Relaxed crystal structures

YGaS2 (R3m), relaxed in r2SCAN:
{"group": "R3m", "cell": {"a": 3.962, "c": 21.72}, "sites": [["Y", "3a", 0, 0, 0], ["Ga", "3a", 0, 0, 0.1759], ["S", "3a", 0, 0, 0.3986], ["S", "3a", 0, 0, 0.5916]]}

LuGaS2 (R3m), relaxed in r2SCAN:
{"group": "R3m", "cell": {"a": 3.861, "c": 21.767}, "sites": [["Lu", "3a", 0, 0, 0], ["Ga", "3a", 0, 0, 0.176], ["S", "3a", 0, 0, 0.3977], ["S", "3a", 0, 0, 0.5935]]}

GaSi2P (R3m), relaxed in r2SCAN:
{"group": "R3m", "cell": {"a": 3.848, "c": 18.92}, "sites": [["Si", "3a", 0, 0, 0], ["Ga", "3a", 0, 0, 0.4976], ["P", "3a", 0, 0, 0.12], ["Si", "3a", 0, 0, 0.6255]]}

LuGaSeS (R3m), relaxed in r2SCAN:
{"group": "R3m", "cell": {"a": 3.953, "c": 21.63}, "sites": [["Lu", "3a", 0, 0, 0], ["Ga", "3a", 0, 0, 0.5005], ["Se", "3a", 0, 0, 0.2549], ["S", "3a", 0, 0, 0.7301]]}

NaLuSeS (R3m), relaxed in r2SCAN:
{"group": "R3m", "cell": {"a": 3.965, "c": 20.304}, "sites": [["Lu", "3a", 0, 0, 0], ["Na", "3a", 0, 0, 0.4939], ["Se", "3a", 0, 0, 0.254], ["S", "3a", 0, 0, 0.7377]]}

LuGaSeS (R3m), relaxed in r2SCAN:
{"group": "R3m", "cell": {"a": 3.927, "c": 22.578}, "sites": [["Lu", "3a", 0, 0, 0], ["Ga", "3a", 0, 0, 0.1617], ["Se", "3a", 0, 0, 0.4122], ["S", "3a", 0, 0, 0.6084]]}

LuGaSe2 (R3m), relaxed in r2SCAN:
{"group": "R3m", "cell": {"a": 4.015, "c": 22.338}, "sites": [["Lu", "3a", 0, 0, 0], ["Ga", "3a", 0, 0, 0.1723], ["Se", "3a", 0, 0, 0.4025], ["Se", "3a", 0, 0, 0.5932]]}

GaSi2As (R3m), relaxed in r2SCAN:
{"group": "R3m", "cell": {"a": 3.918, "c": 19.315}, "sites": [["Si", "3a", 0, 0, 0], ["Ga", "3a", 0, 0, 0.5028], ["As", "3a", 0, 0, 0.123], ["Si", "3a", 0, 0, 0.6279]]}
